Relaxed crystal structures

Rh3HgInS2 (R-3m), relaxed in r2SCAN:
{"group": "R-3m", "cell": {"a": 5.64, "c": 13.772}, "sites": [["Rh", "9d", 0.5, 0, 0.5], ["Hg", "3a", 0, 0, 0], ["In", "3b", 0, 0, 0.5], ["S", "6c", 0, 0, 0.2839]]}

Nb6HgIn (Pm-3), relaxed in r2SCAN:
{"group": "Pm-3", "cell": {"a": 5.289}, "sites": [["Hg", "1a", 0, 0, 0], ["In", "1b", 0.5, 0.5, 0.5], ["Nb", "6f", 0.2488, 0, 0.5]]}

Nb6HgIn (Pm-3), relaxed in PBEsol:
{"group": "Pm-3", "cell": {"a": 5.245}, "sites": [["Hg", "1a", 0, 0, 0], ["In", "1b", 0.5, 0.5, 0.5], ["Nb", "6f", 0.2482, 0, 0.5]]}

Nb6HgIn (I4/mmm), relaxed in r2SCAN:
{"group": "I4/mmm", "cell": {"a": 4.841, "c": 12.746}, "sites": [["Hg", "2a", 0, 0, 0], ["In", "2b", 0, 0, 0.5], ["Nb", "8g", 0, 0.5, 0.1343], ["Nb", "4e", 0, 0, 0.2515]]}

Ti6HgIn (Pm-3), relaxed in r2SCAN:
{"group": "Pm-3", "cell": {"a": 5.203}, "sites": [["Hg", "1a", 0, 0, 0], ["In", "1b", 0.5, 0.5, 0.5], ["Ti", "6f", 0.248, 0, 0.5]]}

Ti2Nb4HgIn (Pmmm), relaxed in r2SCAN:
{"group": "Pmmm", "cell": {"a": 5.339, "b": 5.248, "c": 5.212}, "sites": [["Hg", "1a", 0, 0, 0], ["In", "1h", 0.5, 0.5, 0.5], ["Ti", "2j", 0.2487, 0, 0.5], ["Nb", "2o", 0.5, 0.2443, 0], ["Nb", "2r", 0, 0.5, 0.2526]]}

Ti4Mo2HgIn (Pmmm), relaxed in r2SCAN:
{"group": "Pmmm", "cell": {"a": 5.115, "b": 5.223, "c": 5.153}, "sites": [["Hg", "1a", 0, 0, 0], ["In", "1h", 0.5, 0.5, 0.5], ["Mo", "2j", 0.2599, 0, 0.5], ["Ti", "2o", 0.5, 0.2503, 0], ["Ti", "2r", 0, 0.5, 0.2459]]}

Ti2Nb4HgIn (P4/mmm), relaxed in r2SCAN:
{"group": "P4/mmm", "cell": {"a": 3.403, "c": 12.707}, "sites": [["Hg", "1a", 0, 0, 0], ["In", "1b", 0, 0, 0.5], ["Ti", "2h", 0.5, 0.5, 0.132], ["Nb", "2g", 0, 0, 0.2496], ["Nb", "2h", 0.5, 0.5, 0.3629]]}

Ti3Nb3HgIn (R3), relaxed in r2SCAN:
{"group": "R3", "cell": {"a": 7.401, "c": 9.165}, "sites": [["Hg", "3a", 0, 0, 0], ["In", "3a", 0, 0, 0.4774], ["Ti", "9b", -0.0011, 0.7388, 0.2367], ["Nb", "9b", 0.3342, 0.9054, 0.4042]]}

Ti3Nb3HgIn (R3), relaxed in PBEsol:
{"group": "R3", "cell": {"a": 7.33, "c": 9.068}, "sites": [["Hg", "3a", 0, 0, 0], ["In", "3a", 0, 0, 0.4791], ["Ti", "9b", -0.0013, 0.7404, 0.2375], ["Nb", "9b", 0.3345, 0.9067, 0.4056]]}

Ti3Nb3HgIn (P4mm), relaxed in r2SCAN:
{"group": "P4mm", "cell": {"a": 3.376, "c": 12.837}, "sites": [["Hg", "1a", 0, 0, 0], ["Ti", "1b", 0.5, 0.5, 0.133], ["Nb", "1a", 0, 0, 0.2489], ["Ti", "1b", 0.5, 0.5, 0.3638], ["In", "1a", 0, 0, 0.4975], ["Nb", "1b", 0.5, 0.5, 0.6383], ["Nb", "1a", 0, 0, 0.7507], ["Ti", "1b", 0.5, 0.5, 0.8652]]}

Ti3Nb3HgIn (Pmm2), relaxed in r2SCAN:
{"group": "Pmm2", "cell": {"a": 4.768, "b": 4.774, "c": 6.435}, "sites": [["Ti", "1a", 0, 0, 0], ["Ti", "1a", 0, 0, 0.4563], ["Ti", "1d", 0.5, 0.5, 0.0021], ["Nb", "1b", 0, 0.5, 0.2334], ["Nb", "1c", 0.5, 0, 0.2324], ["Nb", "1d", 0.5, 0.5, 0.4587], ["Hg", "1c", 0.5, 0, 0.7364], ["In", "1b", 0, 0.5, 0.7335]]}
